Relaxed structures from a DFT study of ZrCp(NMe2)3 adsorbed on Mo(110), with half a layer of O in threefold hollows (2×1)

They can include metastable forms and reference structures, such as a clean host or a free molecule. Learned potentials proposed many of the starting structures, and made any amorphous part.

A slab (C11H23Mo64N3O8Zr), relaxed in r2SCAN+rVV10 with the first 32 atoms held:
110
Lattice="10.8912 0 0 -3.6304 10.2683 0 0 0 32" pbc="T T F"
Mo 0.908 1.284 5
Mo 3.63 1.284 5
Mo 6.353 1.284 5
Mo 9.076 1.284 5
Mo 0 3.851 5
Mo 2.723 3.851 5
Mo 5.446 3.851 5
Mo 8.168 3.851 5
Mo -0.908 6.418 5
Mo 1.815 6.418 5
Mo 4.538 6.418 5
Mo 7.261 6.418 5
Mo -1.815 8.985 5
Mo 0.908 8.985 5
Mo 3.63 8.985 5
Mo 6.353 8.985 5
Mo 0 0 7.223
Mo 2.723 0 7.223
Mo 5.446 0 7.223
Mo 8.168 0 7.223
Mo -0.908 2.567 7.223
Mo 1.815 2.567 7.223
Mo 4.538 2.567 7.223
Mo 7.261 2.567 7.223
Mo -1.815 5.134 7.223
Mo 0.908 5.134 7.223
Mo 3.63 5.134 7.223
Mo 6.353 5.134 7.223
Mo -2.723 7.701 7.223
Mo 0 7.701 7.223
Mo 2.723 7.701 7.223
Mo 5.446 7.701 7.223
Mo 3.596 1.308 9.437
Mo 9.061 1.298 9.431
Mo 8.166 3.873 9.444
Mo 1.804 6.439 9.393
Mo 0.894 9.011 9.412
Mo 6.324 8.992 9.412
Mo 0.881 1.288 9.478
Mo 6.341 1.307 9.48
Mo 2.712 3.843 9.457
Mo -0.005 3.862 9.496
Mo 5.453 3.861 9.48
Mo -0.907 6.425 9.494
Mo 4.531 6.424 9.462
Mo 7.276 6.428 9.455
Mo -1.822 8.991 9.472
Mo 3.625 8.996 9.477
Mo 5.332 0.094 11.61
Mo 10.774 0.079 11.604
Mo 9.871 2.721 11.631
Mo 0.92 5.123 11.629
Mo 3.505 5.265 11.59
Mo 2.625 7.769 11.615
Mo 8.045 7.795 11.606
Mo 7.262 2.528 11.682
Mo 4.418 2.56 11.733
Mo 6.338 5.068 11.657
Mo 0.026 7.67 11.651
Mo 5.464 7.672 11.671
Mo -0.937 10.225 11.653
Mo 4.559 10.226 11.695
Mo 1.846 2.554 11.83
Mo 8.905 5.101 11.88
O 1.25 0.826 12.838
O 6.762 0.889 12.82
O 5.878 3.463 12.836
O 4.982 6.046 12.805
O -1.368 8.599 12.797
O 4.014 8.597 12.811
O -0.376 6.082 12.911
O 0.47 3.605 13.037
N 3.265 2.615 13.527
H 2.935 4.696 13.778
H 3.518 0.534 13.957
H 9.764 2.067 14.156
H 6.905 6.424 14.192
N 8.535 5.062 14.304
H -2.381 7.196 14.321
C 3.246 3.809 14.351
C 3.469 1.501 14.463
H 7.955 3.032 14.608
C 7.901 6.35 14.642
Zr -0.177 4.825 14.727
H 0.164 8.031 14.671
H 4.23 4.022 14.785
H 6.66 4.199 14.793
H 2.441 6.627 14.862
H 0.038 1.084 15.033
H 4.417 1.637 14.998
C 7.723 4.03 14.976
H 2.644 1.457 15.187
C 10.153 1.851 15.156
H 2.513 3.681 15.158
C 0.378 7.262 15.399
C 1.563 6.496 15.481
H 9.322 1.413 15.728
H 7.756 6.425 15.728
N -0.216 3.039 15.817
H 7.9 4.058 16.059
C -0.501 6.816 16.404
C 1.412 5.579 16.551
H -1.48 7.213 16.607
H 2.155 4.875 16.892
H 0.879 1.754 17.076
C 0.206 2.623 17.142
C 0.129 5.773 17.112
H 0.732 3.406 17.678
H -0.653 2.306 17.752
H -0.3 5.233 17.941

A slab (C11H23Mo64N3O8Zr), relaxed in r2SCAN+rVV10 with the first 32 atoms held:
110
Lattice="10.8912 0 0 -3.6304 10.2683 0 0 0 32" pbc="T T F"
Mo 0.908 1.284 5
Mo 3.63 1.284 5
Mo 6.353 1.284 5
Mo 9.076 1.284 5
Mo 0 3.851 5
Mo 2.723 3.851 5
Mo 5.446 3.851 5
Mo 8.168 3.851 5
Mo -0.908 6.418 5
Mo 1.815 6.418 5
Mo 4.538 6.418 5
Mo 7.261 6.418 5
Mo -1.815 8.985 5
Mo 0.908 8.985 5
Mo 3.63 8.985 5
Mo 6.353 8.985 5
Mo 0 0 7.223
Mo 2.723 0 7.223
Mo 5.446 0 7.223
Mo 8.168 0 7.223
Mo -0.908 2.567 7.223
Mo 1.815 2.567 7.223
Mo 4.538 2.567 7.223
Mo 7.261 2.567 7.223
Mo -1.815 5.134 7.223
Mo 0.908 5.134 7.223
Mo 3.63 5.134 7.223
Mo 6.353 5.134 7.223
Mo -2.723 7.701 7.223
Mo 0 7.701 7.223
Mo 2.723 7.701 7.223
Mo 5.446 7.701 7.223
Mo 3.614 1.299 9.421
Mo 9.055 1.293 9.397
Mo 8.143 3.866 9.393
Mo 7.224 6.45 9.419
Mo 0.918 8.983 9.449
Mo 6.337 9.004 9.432
Mo 0.903 1.295 9.466
Mo 6.341 1.285 9.466
Mo -0.007 3.857 9.466
Mo 2.708 3.878 9.457
Mo 5.419 3.876 9.476
Mo -0.919 6.43 9.466
Mo 1.839 6.414 9.476
Mo 4.51 6.437 9.511
Mo -1.813 8.995 9.47
Mo 3.644 8.976 9.526
Mo 5.328 0.088 11.619
Mo 10.782 0.114 11.599
Mo 7.283 2.542 11.632
Mo 4.42 2.642 11.604
Mo 9.863 2.615 11.588
Mo 6.338 5.118 11.633
Mo 8.92 5.194 11.568
Mo 8.083 7.77 11.608
Mo 1.821 2.533 11.681
Mo 0.864 5.072 11.67
Mo -0.002 7.649 11.654
Mo -0.891 10.242 11.662
Mo 4.548 10.221 11.668
Mo 2.554 7.696 11.846
Mo 5.581 7.748 11.805
Mo 3.425 5.142 11.959
O 1.342 0.914 12.805
O 6.826 0.962 12.775
O 0.32 3.426 12.788
O 5.908 3.474 12.754
O -0.58 5.997 12.769
O -1.386 8.629 12.8
O 5.031 6.062 12.932
O 4.128 8.618 12.99
H 1.112 9.861 13.828
N 6.343 7.839 14.091
H -3.165 9.458 14.127
H 7.106 5.866 14.249
H 8.362 7.111 14.156
N 2.007 7.946 14.159
H 6.007 9.925 14.169
N 3.317 4.907 14.319
H 1.193 4.663 14.408
H 2.808 9.917 14.376
H 4.357 3.062 14.543
H 0.736 6.281 14.496
C 7.362 6.886 14.548
H -0.08 7.827 14.51
C 6.739 9.185 14.511
C 1.88 9.37 14.479
H 2.115 3.203 14.624
Zr 4.108 7.105 14.59
H 5.382 4.474 14.736
C 2.102 4.278 14.846
C 0.841 7.309 14.79
C 4.384 4.088 14.93
H 1.489 9.515 15.492
H 7.469 6.889 15.64
H 6.807 9.288 15.601
H 2.039 4.378 15.937
H 0.914 7.35 15.881
H 4.221 4.028 16.012
H 4.411 9.675 16.592
C 4.314 8.607 16.723
C 5.37 7.676 16.826
H 6.418 7.91 16.819
C 3.113 7.891 16.896
H 2.13 8.325 16.938
C 4.828 6.393 16.988
C 3.416 6.526 17.027
H 5.394 5.483 17.105
H 2.702 5.732 17.181

A slab (C11H23Mo64N3O8Zr), relaxed in r2SCAN+rVV10 with the first 32 atoms held:
110
Lattice="10.8912 0 0 -3.6304 10.2683 0 0 0 32" pbc="T T F"
Mo 0.908 1.284 5
Mo 3.63 1.284 5
Mo 6.353 1.284 5
Mo 9.076 1.284 5
Mo 0 3.851 5
Mo 2.723 3.851 5
Mo 5.446 3.851 5
Mo 8.168 3.851 5
Mo -0.908 6.418 5
Mo 1.815 6.418 5
Mo 4.538 6.418 5
Mo 7.261 6.418 5
Mo -1.815 8.985 5
Mo 0.908 8.985 5
Mo 3.63 8.985 5
Mo 6.353 8.985 5
Mo 0 0 7.223
Mo 2.723 0 7.223
Mo 5.446 0 7.223
Mo 8.168 0 7.223
Mo -0.908 2.567 7.223
Mo 1.815 2.567 7.223
Mo 4.538 2.567 7.223
Mo 7.261 2.567 7.223
Mo -1.815 5.134 7.223
Mo 0.908 5.134 7.223
Mo 3.63 5.134 7.223
Mo 6.353 5.134 7.223
Mo -2.723 7.701 7.223
Mo 0 7.701 7.223
Mo 2.723 7.701 7.223
Mo 5.446 7.701 7.223
Mo 3.613 1.305 9.444
Mo 9.046 1.295 9.419
Mo 2.732 3.846 9.448
Mo 8.136 3.879 9.442
Mo 1.808 6.434 9.408
Mo 0.895 9.009 9.419
Mo 6.333 8.998 9.411
Mo 0.898 1.294 9.473
Mo 6.327 1.311 9.494
Mo -0.014 3.872 9.466
Mo 5.436 3.852 9.49
Mo -0.896 6.429 9.484
Mo 4.56 6.416 9.479
Mo 7.263 6.424 9.453
Mo -1.821 8.997 9.463
Mo 3.622 8.988 9.476
Mo 10.762 0.033 11.609
Mo 5.318 0.092 11.603
Mo 9.817 2.655 11.585
Mo 3.54 5.236 11.584
Mo 2.632 7.775 11.612
Mo 8.063 7.819 11.6
Mo 1.778 2.514 11.669
Mo 7.228 2.527 11.69
Mo 0.95 5.118 11.663
Mo 9.023 5.203 11.733
Mo 5.43 7.619 11.676
Mo 0.042 7.678 11.657
Mo -0.901 10.244 11.66
Mo 4.553 10.211 11.683
Mo 6.457 5.117 11.805
Mo 4.331 2.637 11.874
O 1.245 0.863 12.784
O 6.774 0.873 12.802
O 0.363 3.475 12.768
O -1.348 8.631 12.789
O 4.049 8.595 12.818
O -0.367 6.098 12.853
O 5.896 3.46 13.044
O 4.997 5.928 12.988
N 7.9 5.461 13.531
H 7.279 7.499 13.743
H 8.507 3.484 14.033
N 3.595 2.614 14.236
H 5.142 1.139 14.311
C 7.823 6.706 14.293
H 2.467 6.777 14.317
H 3.487 0.507 14.407
C 8.547 4.496 14.439
H 1.684 3.513 14.513
H 1.683 1.756 14.616
H 6.865 2.072 14.624
H -1.293 4.77 14.586
H -2.073 7.08 14.555
C 4.15 1.332 14.705
Zr 4.818 4.459 14.677
C 2.252 2.656 14.853
H 4.898 7.659 14.978
C 3.082 6.402 15.123
H 7.247 6.549 15.215
H 8.033 4.499 15.403
C 4.36 6.876 15.487
C 6.885 2.28 15.686
H 4.209 1.326 15.802
H 2.366 2.7 15.943
H 7.934 2.405 15.989
H 1.784 4.86 16.038
C 2.726 5.377 16.021
N 6.091 3.453 16.053
H 6.517 1.391 16.215
C 4.805 6.123 16.59
C 3.79 5.182 16.919
H 5.744 6.265 17.101
C 6.373 3.632 17.473
H 7.45 3.798 17.634
H 3.804 4.468 17.726
H 5.842 4.456 17.931
H 6.117 2.72 18.03

A slab (C11H23Mo64N3O8Zr), relaxed in r2SCAN+rVV10 with the first 32 atoms held:
110
Lattice="10.8912 0 0 -3.6304 10.2683 0 0 0 32" pbc="T T F"
Mo 0.908 1.284 5
Mo 3.63 1.284 5
Mo 6.353 1.284 5
Mo 9.076 1.284 5
Mo 0 3.851 5
Mo 2.723 3.851 5
Mo 5.446 3.851 5
Mo 8.168 3.851 5
Mo -0.908 6.418 5
Mo 1.815 6.418 5
Mo 4.538 6.418 5
Mo 7.261 6.418 5
Mo -1.815 8.985 5
Mo 0.908 8.985 5
Mo 3.63 8.985 5
Mo 6.353 8.985 5
Mo 0 0 7.223
Mo 2.723 0 7.223
Mo 5.446 0 7.223
Mo 8.168 0 7.223
Mo -0.908 2.567 7.223
Mo 1.815 2.567 7.223
Mo 4.538 2.567 7.223
Mo 7.261 2.567 7.223
Mo -1.815 5.134 7.223
Mo 0.908 5.134 7.223
Mo 3.63 5.134 7.223
Mo 6.353 5.134 7.223
Mo -2.723 7.701 7.223
Mo 0 7.701 7.223
Mo 2.723 7.701 7.223
Mo 5.446 7.701 7.223
Mo 3.609 1.3 9.425
Mo 9.06 1.302 9.429
Mo 2.704 3.865 9.428
Mo 8.149 3.866 9.432
Mo 1.798 6.433 9.431
Mo 7.242 6.433 9.428
Mo 0.891 8.996 9.432
Mo 6.337 8.999 9.429
Mo 0.901 1.293 9.486
Mo 6.347 1.292 9.48
Mo -0.003 3.858 9.485
Mo 5.441 3.858 9.485
Mo -0.913 6.426 9.484
Mo 4.529 6.429 9.486
Mo -1.821 8.994 9.486
Mo 3.628 8.992 9.482
Mo 5.326 0.089 11.613
Mo 10.782 0.075 11.637
Mo 4.424 2.648 11.629
Mo 9.869 2.645 11.638
Mo 3.521 5.211 11.63
Mo 8.963 5.222 11.626
Mo 8.055 7.784 11.638
Mo 1.835 2.532 11.7
Mo 7.277 2.537 11.701
Mo 0.921 5.095 11.694
Mo 6.373 5.106 11.696
Mo 0.011 7.672 11.695
Mo 5.465 7.668 11.691
Mo 2.607 7.761 11.656
Mo -0.893 10.236 11.694
Mo 4.545 10.233 11.679
O 1.314 0.91 12.825
O 6.747 0.894 12.817
O 0.405 3.476 12.822
O 5.844 3.481 12.82
O -0.504 6.038 12.819
O 4.944 6.043 12.819
O -1.41 8.613 12.826
O 4.046 8.619 12.817
H 1.661 7.787 13.759
H 8.674 2.465 13.917
H 9.594 0.132 13.983
H 4 0.621 14.646
H 3.929 6.98 14.766
H 5.624 2.722 14.881
C 1.44 7.932 14.881
H 0.6 8.626 14.905
C 8.649 2.376 15.046
C 9.436 0.148 15.093
H 1.103 6.933 15.192
N 8.364 1.041 15.448
H 9.646 2.713 15.365
H 7.894 3.083 15.389
H 5.598 9.382 15.387
H 10.401 0.454 15.524
C 4.454 0.966 15.566
N 2.573 8.393 15.587
C 5.305 2.084 15.691
C 3.554 7.322 15.737
H 3.106 6.457 16.247
Zr 6.738 0.036 16.313
H 4.405 7.656 16.335
C 4.292 0.387 16.849
C 5.673 2.199 17.053
H 0.076 9.778 17.082
H 6.333 2.945 17.472
C 5.042 1.155 17.772
H 9.271 0.82 18.021
N 4.067 9.705 18.032
H 2.592 8.255 18.406
C 8.792 0.11 18.697
H 5.13 0.968 18.832
C 3.427 8.748 18.911
H 5.922 9.658 19.033
H 4.133 7.964 19.225
H 8.455 0.66 19.59
H 3.041 9.222 19.827

A slab (C11H23Mo64N3O8Zr), relaxed in r2SCAN+rVV10 with the first 32 atoms held:
110
Lattice="10.8912 0 0 -3.6304 10.2683 0 0 0 32" pbc="T T F"
Mo 0.908 1.284 5
Mo 3.63 1.284 5
Mo 6.353 1.284 5
Mo 9.076 1.284 5
Mo 0 3.851 5
Mo 2.723 3.851 5
Mo 5.446 3.851 5
Mo 8.168 3.851 5
Mo -0.908 6.418 5
Mo 1.815 6.418 5
Mo 4.538 6.418 5
Mo 7.261 6.418 5
Mo -1.815 8.985 5
Mo 0.908 8.985 5
Mo 3.63 8.985 5
Mo 6.353 8.985 5
Mo 0 0 7.223
Mo 2.723 0 7.223
Mo 5.446 0 7.223
Mo 8.168 0 7.223
Mo -0.908 2.567 7.223
Mo 1.815 2.567 7.223
Mo 4.538 2.567 7.223
Mo 7.261 2.567 7.223
Mo -1.815 5.134 7.223
Mo 0.908 5.134 7.223
Mo 3.63 5.134 7.223
Mo 6.353 5.134 7.223
Mo -2.723 7.701 7.223
Mo 0 7.701 7.223
Mo 2.723 7.701 7.223
Mo 5.446 7.701 7.223
Mo 3.627 1.303 9.436
Mo 9.041 1.311 9.433
Mo 2.734 3.852 9.442
Mo 1.8 6.446 9.412
Mo 7.241 6.431 9.419
Mo 0.89 9.001 9.421
Mo 6.334 8.991 9.409
Mo 0.893 1.302 9.461
Mo 6.326 1.304 9.506
Mo 5.464 3.845 9.526
Mo 8.165 3.848 9.463
Mo 0.013 3.865 9.472
Mo -0.915 6.431 9.468
Mo 4.529 6.424 9.475
Mo -1.821 8.989 9.473
Mo 3.623 8.997 9.482
Mo 10.739 0.063 11.562
Mo 0.926 5.108 11.647
Mo 3.519 5.245 11.59
Mo 8.97 5.258 11.607
Mo 2.615 7.786 11.613
Mo 8.07 7.759 11.634
Mo 5.319 0.145 11.654
Mo 1.816 2.533 11.658
Mo 9.907 2.593 11.719
Mo 6.344 5.055 11.692
Mo 0.036 7.692 11.673
Mo 5.475 7.673 11.674
Mo -0.919 10.225 11.67
Mo 4.514 10.227 11.676
Mo 4.362 2.565 11.84
Mo 7.356 2.58 11.821
O 1.244 0.865 12.749
O 0.506 3.511 12.834
O -0.438 6.077 12.79
O 4.991 6.07 12.791
O -1.423 8.603 12.816
O 4.04 8.592 12.81
O 6.765 0.893 12.959
O 5.919 3.404 13.054
N 8.812 2.73 13.537
H 8.419 4.808 13.813
H 9.076 0.664 14.02
N 3.591 2.685 14.183
H 2.483 4.494 14.205
H 4.246 4.715 14.211
H 1.475 8.937 14.217
C 8.929 3.966 14.311
C 9.221 1.655 14.456
H -0.915 4.235 14.474
H 6.213 5.055 14.548
H 2.373 0.981 14.588
Zr 5.667 1.905 14.648
C 3.44 4.096 14.578
H -0.606 1.755 14.704
H 1.531 2.524 14.659
C 2.474 2.017 14.879
C 1.712 9.592 15.045
H 3.921 9.587 15.043
H 8.422 3.844 15.271
H 8.648 1.717 15.39
C 3.004 9.926 15.497
C 6.25 4.896 15.618
H 3.419 4.187 15.673
H -0.289 10.114 15.828
C 0.778 10.229 15.885
H 2.64 2.082 15.962
N 6.18 3.481 15.988
H 7.174 5.355 15.996
H 5.421 5.455 16.072
C 6.501 0.516 16.604
C 5.114 0.716 16.841
H 7.318 0.929 17.174
C 6.43 3.487 17.427
H 4.67 1.307 17.627
H 7.441 3.865 17.644
H 6.332 2.517 17.895
H 5.731 4.17 17.931

The free adsorbate (C11H23N3Zr), relaxed in r2SCAN+rVV10:
38
C11H23N3Zr
Zr -0.001 0.036 0.239
C -0.997 0.941 2.446
C 0.273 1.551 2.331
C 1.257 0.543 2.455
C 0.595 -0.69 2.645
C -0.8 -0.444 2.64
H -1.948 1.447 2.389
H 0.453 2.605 2.179
H 2.325 0.689 2.402
H 1.066 -1.652 2.776
H -1.573 -1.189 2.758
C -2.935 0.716 -0.313
N -1.572 0.94 -0.74
C -1.502 1.957 -1.767
H -3.397 1.626 0.101
H -3.567 0.384 -1.15
H -2.985 -0.062 0.456
H -1.905 2.92 -1.416
H -2.087 1.669 -2.653
H -0.469 2.112 -2.078
C 0.835 -2.88 -0.016
N -0.17 -1.914 -0.405
C -1.274 -2.546 -1.092
H 0.446 -3.631 0.689
H 1.222 -3.424 -0.891
H 1.69 -2.387 0.457
H -0.932 -3.071 -1.997
H -1.779 -3.295 -0.46
H -2.011 -1.802 -1.396
C 2.417 1.942 -0.474
N 1.667 0.738 -0.757
C 2.311 -0.015 -1.818
H 1.947 2.525 0.319
H 2.483 2.586 -1.363
H 3.451 1.718 -0.165
H 1.756 -0.928 -2.036
H 2.368 0.575 -2.745
H 3.342 -0.292 -1.551

A slab (C11H23Mo64N3O8Zr), relaxed in rev-vdW-DF2 with the first 32 atoms held:
110
Lattice="10.9054 0 0 -3.6351 10.2817 0 0 0 32.0416" pbc="T T F"
Mo 0.909 1.286 5.007
Mo 3.635 1.286 5.007
Mo 6.361 1.286 5.007
Mo 9.088 1.286 5.007
Mo 0 3.856 5.007
Mo 2.727 3.856 5.007
Mo 5.453 3.856 5.007
Mo 8.179 3.856 5.007
Mo -0.909 6.426 5.007
Mo 1.817 6.426 5.007
Mo 4.544 6.426 5.007
Mo 7.27 6.426 5.007
Mo -1.817 8.997 5.007
Mo 0.909 8.997 5.007
Mo 3.635 8.997 5.007
Mo 6.361 8.997 5.007
Mo 0 0 7.232
Mo 2.727 0 7.232
Mo 5.453 0 7.232
Mo 8.179 0 7.232
Mo -0.909 2.57 7.232
Mo 1.817 2.57 7.232
Mo 4.544 2.57 7.232
Mo 7.27 2.57 7.232
Mo -1.817 5.141 7.232
Mo 0.909 5.141 7.232
Mo 3.635 5.141 7.232
Mo 6.361 5.141 7.232
Mo -2.727 7.711 7.232
Mo 0 7.711 7.232
Mo 2.727 7.711 7.232
Mo 5.453 7.711 7.232
Mo 3.616 1.302 9.429
Mo 9.065 1.294 9.408
Mo 8.151 3.871 9.402
Mo 7.23 6.46 9.429
Mo 6.34 9.016 9.445
Mo 0.905 1.298 9.477
Mo 6.348 1.285 9.476
Mo -0.01 3.862 9.476
Mo 2.714 3.889 9.474
Mo 5.428 3.878 9.481
Mo -0.921 6.437 9.475
Mo 1.842 6.424 9.488
Mo 4.514 6.444 9.53
Mo -1.815 9.007 9.477
Mo 0.92 8.994 9.46
Mo 3.647 8.981 9.546
Mo 5.336 0.099 11.626
Mo 10.797 0.119 11.614
Mo 7.286 2.552 11.639
Mo 9.873 2.627 11.601
Mo 4.425 2.652 11.616
Mo 6.334 5.132 11.644
Mo 8.931 5.207 11.581
Mo 8.094 7.794 11.61
Mo 1.817 2.545 11.692
Mo 0.855 5.085 11.683
Mo -0.007 7.665 11.662
Mo 4.549 10.234 11.686
Mo -0.895 10.264 11.67
Mo 5.578 7.761 11.834
Mo 2.561 7.693 11.895
Mo 3.416 5.171 12.004
O 1.348 0.919 12.828
O 6.839 0.968 12.796
O 0.322 3.432 12.813
O 5.919 3.482 12.773
O -0.581 6.01 12.794
O -1.385 8.644 12.815
O 5.046 6.068 12.968
O 4.127 8.637 13.024
H 1.125 9.909 13.888
N 6.336 7.855 14.138
H 8.367 7.135 14.165
N 2.004 7.976 14.211
H -3.187 9.487 14.159
H 5.985 9.949 14.222
H 7.11 5.874 14.276
H 1.186 4.717 14.449
N 3.324 4.898 14.357
H 2.838 9.947 14.421
H 0.686 6.326 14.532
H -0.098 7.904 14.548
C 1.897 9.406 14.535
H 4.323 3.017 14.557
H 2.071 3.213 14.643
C 7.368 6.902 14.576
Zr 4.104 7.109 14.632
C 6.729 9.207 14.557
H 5.392 4.415 14.754
C 0.815 7.358 14.833
C 2.091 4.293 14.88
C 4.38 4.048 14.954
H 1.521 9.555 15.563
H 7.496 6.902 15.675
H 6.812 9.308 15.654
H 0.881 7.393 15.934
H 4.225 3.981 16.046
H 2.034 4.379 15.981
H 4.411 9.666 16.664
C 4.318 8.588 16.782
C 5.382 7.658 16.871
H 6.436 7.9 16.867
C 4.843 6.366 17.019
C 3.115 7.864 16.953
H 2.125 8.296 17.012
H 5.419 5.451 17.124
C 3.427 6.493 17.068
H 2.713 5.691 17.224

A slab (C11H23Mo64N3O8Zr), relaxed in vdW-DF2 with the first 32 atoms held:
110
Lattice="11.1831 0 0 -3.7277 10.5435 0 0 0 32.8576" pbc="T T F"
Mo 0.932 1.318 5.134
Mo 3.727 1.318 5.134
Mo 6.523 1.318 5.134
Mo 9.319 1.318 5.134
Mo 0 3.954 5.134
Mo 2.796 3.954 5.134
Mo 5.592 3.954 5.134
Mo 8.387 3.954 5.134
Mo -0.932 6.59 5.134
Mo 1.864 6.59 5.134
Mo 4.66 6.59 5.134
Mo 7.456 6.59 5.134
Mo -1.864 9.226 5.134
Mo 0.932 9.226 5.134
Mo 3.727 9.226 5.134
Mo 6.523 9.226 5.134
Mo 0 0 7.417
Mo 2.796 0 7.417
Mo 5.592 0 7.417
Mo 8.387 0 7.417
Mo -0.932 2.636 7.417
Mo 1.864 2.636 7.417
Mo 4.66 2.636 7.417
Mo 7.456 2.636 7.417
Mo -1.864 5.272 7.417
Mo 0.932 5.272 7.417
Mo 3.727 5.272 7.417
Mo 6.523 5.272 7.417
Mo -2.796 7.907 7.417
Mo 0 7.907 7.417
Mo 2.796 7.907 7.417
Mo 5.592 7.907 7.417
Mo 9.293 1.331 9.649
Mo 0.929 1.329 9.717
Mo 3.708 1.336 9.669
Mo 6.513 1.321 9.719
Mo -0.006 3.959 9.722
Mo 2.779 3.983 9.707
Mo 5.567 3.983 9.729
Mo 8.359 3.972 9.653
Mo -0.941 6.6 9.716
Mo 1.895 6.588 9.737
Mo 7.413 6.626 9.67
Mo -1.858 9.238 9.716
Mo 0.943 9.222 9.694
Mo 6.502 9.248 9.686
Mo 4.632 6.611 9.78
Mo 3.75 9.211 9.79
Mo 5.465 0.085 11.903
Mo 11.058 0.13 11.9
Mo 4.513 2.731 11.911
Mo 10.11 2.688 11.911
Mo 9.145 5.348 11.883
Mo 8.299 7.989 11.898
Mo 1.87 2.584 11.991
Mo 7.483 2.601 11.953
Mo 0.915 5.197 11.986
Mo 6.51 5.263 11.955
Mo 0.013 7.849 11.959
Mo -0.896 10.507 11.976
Mo 4.684 10.482 11.994
Mo 5.751 7.956 12.148
Mo 2.603 7.939 12.173
Mo 3.493 5.233 12.302
O 1.374 0.914 13.128
O 6.985 0.96 13.094
O 0.335 3.509 13.119
O 6.071 3.566 13.078
O -0.576 6.15 13.088
O -1.425 8.84 13.115
O 5.117 6.244 13.279
O 4.239 8.82 13.343
H 1.229 10.131 14.452
H 8.51 7.322 14.638
N 6.471 8.026 14.605
H -3.365 9.7 14.62
H 7.278 6.051 14.727
N 2.099 8.175 14.662
N 3.416 5.021 14.776
H 6.096 10.118 14.766
H 4.405 3.118 14.946
H 1.271 4.891 14.896
H 0.706 6.56 14.896
H 2.952 10.148 14.862
C 7.526 7.066 15.043
H -0.013 8.152 14.991
C 2.019 9.624 15.032
H 2.107 3.366 15.075
H 5.486 4.493 15.127
Zr 4.215 7.269 15.055
C 6.861 9.393 15.051
C 4.486 4.134 15.349
C 2.155 4.434 15.316
C 0.869 7.561 15.255
H 7.641 7.053 16.134
H 6.984 9.456 16.139
H 1.735 9.739 16.084
H 0.927 7.534 16.348
H 4.36 4.061 16.435
H 2.11 4.52 16.408
C 4.407 8.716 17.337
H 4.498 9.789 17.257
C 5.477 7.785 17.398
H 6.522 8.027 17.401
C 4.938 6.484 17.513
C 3.202 7.984 17.498
H 5.508 5.573 17.605
C 3.517 6.61 17.58
H 2.217 8.406 17.571
H 2.812 5.81 17.729

A slab (C11H23Mo64N3O8Zr), relaxed in rev-vdW-DF2 with the first 32 atoms held:
110
Lattice="10.9054 0 0 -3.6351 10.2817 0 0 0 32.0416" pbc="T T F"
Mo 0.909 1.286 5.007
Mo 3.635 1.286 5.007
Mo 6.361 1.286 5.007
Mo 9.088 1.286 5.007
Mo 0 3.856 5.007
Mo 2.727 3.856 5.007
Mo 5.453 3.856 5.007
Mo 8.179 3.856 5.007
Mo -0.909 6.426 5.007
Mo 1.817 6.426 5.007
Mo 4.544 6.426 5.007
Mo 7.27 6.426 5.007
Mo -1.817 8.997 5.007
Mo 0.909 8.997 5.007
Mo 3.635 8.997 5.007
Mo 6.361 8.997 5.007
Mo 0 0 7.232
Mo 2.727 0 7.232
Mo 5.453 0 7.232
Mo 8.179 0 7.232
Mo -0.909 2.57 7.232
Mo 1.817 2.57 7.232
Mo 4.544 2.57 7.232
Mo 7.27 2.57 7.232
Mo -1.817 5.141 7.232
Mo 0.909 5.141 7.232
Mo 3.635 5.141 7.232
Mo 6.361 5.141 7.232
Mo -2.727 7.711 7.232
Mo 0 7.711 7.232
Mo 2.727 7.711 7.232
Mo 5.453 7.711 7.232
Mo 3.599 1.311 9.448
Mo 9.072 1.3 9.443
Mo 1.804 6.448 9.406
Mo 0.892 9.024 9.424
Mo 6.332 9.005 9.421
Mo 0.882 1.292 9.492
Mo 6.348 1.31 9.493
Mo 2.713 3.846 9.47
Mo -0.003 3.865 9.505
Mo 5.458 3.865 9.487
Mo 8.177 3.88 9.457
Mo -0.911 6.428 9.51
Mo 4.536 6.433 9.472
Mo 7.283 6.436 9.464
Mo -1.826 9.002 9.481
Mo 3.627 9.008 9.489
Mo 5.338 0.097 11.627
Mo 10.781 0.085 11.617
Mo 0.916 5.131 11.645
Mo 3.512 5.274 11.602
Mo 2.623 7.791 11.63
Mo 8.055 7.806 11.619
Mo 7.266 2.535 11.693
Mo 4.424 2.575 11.744
Mo 9.884 2.734 11.654
Mo 6.339 5.081 11.665
Mo 0.016 7.684 11.662
Mo 5.464 7.685 11.679
Mo -0.947 10.243 11.662
Mo 4.557 10.244 11.704
Mo 1.842 2.562 11.852
Mo 8.91 5.117 11.903
O 6.778 0.892 12.846
O 4.988 6.055 12.828
O -1.369 8.615 12.821
O 4.027 8.608 12.836
O 1.249 0.83 12.86
O 5.891 3.471 12.857
O -0.377 6.093 12.935
O 0.472 3.609 13.061
N 3.274 2.61 13.549
H 2.952 4.701 13.809
H 3.538 0.516 13.96
H 9.712 2.087 14.165
H 6.891 6.487 14.207
C 3.247 3.802 14.386
N 8.516 5.105 14.353
H -2.392 7.25 14.353
C 3.482 1.485 14.48
H 7.918 3.07 14.669
C 7.888 6.406 14.675
H 0.093 8.04 14.733
H 4.232 4.004 14.845
H 6.62 4.256 14.835
Zr -0.212 4.831 14.759
H 2.399 6.652 14.876
H -0.016 1.074 15.022
H 4.436 1.622 15.02
C 7.688 4.08 15.027
H 2.652 1.429 15.209
C 10.114 1.85 15.166
H 2.493 3.668 15.183
C 1.526 6.503 15.511
C 0.326 7.259 15.455
H 9.279 1.404 15.742
N -0.254 3.028 15.84
H 7.725 6.491 15.766
H 7.858 4.119 16.12
C -0.536 6.79 16.47
C 1.4 5.568 16.576
H -1.524 7.173 16.695
H 2.162 4.867 16.904
H 0.882 1.718 17.055
C 0.2 2.587 17.152
C 0.118 5.741 17.158
H 0.736 3.368 17.699
H -0.652 2.25 17.777
H -0.295 5.185 17.995
